Relaxed structures from a DFT study of gaseous HfH3; name: hafnium trihydride

They can include metastable forms and fragments. An ion may have rearranged or come apart. Learned potentials proposed many of the starting structures.

The neutral form of HfH3 (3 H and 1 Hf atoms, doublet), relaxed in ωB97X-D3(BJ):
4
pbc="F F F"
Hf -0.044 -0.003 0.124
H 0.435 -1.814 0.062
H -1.674 0.536 -0.627
H 1.284 1.28 0.442

The cation of HfH3 (3 H and 1 Hf atoms, charge +1, singlet), relaxed in ωB97X-D3(BJ):
4
pbc="F F F"
Hf -0.175 -0.016 0.536
H 0.415 -1.575 -0.108
H -1.419 0.482 -0.647
H 1.178 1.108 0.219

The anion of HfH3 (3 H and 1 Hf atoms, charge -1, singlet), relaxed in ωB97X-D3(BJ):
4
pbc="F F F"
Hf 0.002 0.001 0.001
H 0.406 -1.871 0.117
H -1.743 0.562 -0.568
H 1.335 1.307 0.449
